Relaxed structures: Al0.0625Ga0.9375As0.5625Sb0.4375/AlAs on In0.375Al0.625As(001)

Each layer is strained to the substrate's lattice, and an alloy is one quasirandom cell.

A superlattice of the two layers (Al26As39Ga22Sb9), relaxed in r2SCAN:
96
Lattice="8.235 0 0 0 8.235 0 0 0 34.1597" pbc="T T T"
Ga 4.2 4.09 0.746
Ga 4.123 0.021 0.793
Ga 8.14 4.119 0.78
Al 8.226 8.233 0.819
As 2.071 0.018 2.191
As 6.162 0.01 2.194
Sb 2.07 4.106 2.249
As 6.154 4.101 2.242
Ga 6.167 2.022 3.649
Ga 6.102 6.203 3.588
Ga 2.063 1.944 3.722
Ga 2.149 6.299 3.66
As 4.13 2.009 5.08
As 8.22 1.987 5.084
As 4.139 6.233 5.081
Sb 8.227 6.216 5.13
Ga 4.118 4.119 6.377
Ga 0.002 3.984 6.49
Ga 4.132 0.011 6.565
Ga 8.223 0.104 6.677
As 2.093 0.046 8.026
As 6.143 0.046 8.018
Sb 2.097 4.087 8.018
Sb 6.141 4.085 8.018
Ga 6.175 6.295 9.436
Ga 2.059 6.279 9.459
Ga 2.169 1.971 9.574
Ga 6.072 1.951 9.552
Sb 4.133 6.219 11.042
Sb 8.218 6.243 11.049
As 4.137 1.992 11.051
Sb 8.222 2.003 11.053
Ga 4.201 4.002 12.458
Ga 4.12 0.094 12.613
Ga 8.126 4.12 12.562
Al 0.002 0.009 12.753
Sb 2.085 4.093 13.995
As 6.126 4.084 14.001
As 2.104 0.045 14.069
As 6.134 0.032 14.057
Ga 6.064 6.168 15.379
Ga 6.162 2.064 15.486
Ga 2.185 6.259 15.454
Ga 2.066 1.998 15.567
As 8.214 2.046 16.92
As 4.135 2.053 16.934
As 4.143 6.186 16.926
Sb 8.222 6.182 16.869
Al 4.141 0.007 18.323
Al 4.12 4.114 18.306
Al 8.212 0.086 18.393
Al 0 4.025 18.372
As 2.076 0.014 19.718
As 2.077 4.102 19.722
As 6.16 4.103 19.729
As 6.158 0.015 19.76
Al 2.08 2.057 21.123
Al 6.156 2.065 21.138
Al 2.059 6.177 21.095
Al 6.176 6.17 21.109
As 0.004 2.06 22.491
As 4.115 2.06 22.527
As 0.004 6.174 22.486
As 4.115 6.174 22.49
Al 0.002 4.118 23.876
Al 4.116 4.125 23.889
Al 0.001 8.234 23.874
Al 4.117 8.227 23.887
As 2.056 4.12 25.263
As 6.179 4.119 25.264
As 2.056 8.232 25.264
As 6.179 8.231 25.264
Al 2.058 2.06 26.643
Al 6.177 2.058 26.648
Al 2.057 6.174 26.646
Al 6.178 6.175 26.651
As 0.003 2.06 28.029
As 4.114 2.06 28.029
As 0.003 6.173 28.028
As 4.114 6.174 28.03
Al 4.108 -0.001 29.41
Al 0.001 4.119 29.415
Al 4.116 4.117 29.418
Al 0.008 8.231 29.405
As 2.056 4.12 30.805
As 6.178 4.12 30.797
As 2.054 8.231 30.81
As 6.179 8.231 30.766
Al 6.188 2.041 32.15
Al 2.047 2.063 32.187
Al 2.057 6.17 32.202
Al 6.175 6.192 32.166
As 4.136 2.045 33.519
As 8.215 2.046 33.567
As 4.134 6.184 33.561
As 8.214 6.189 33.567
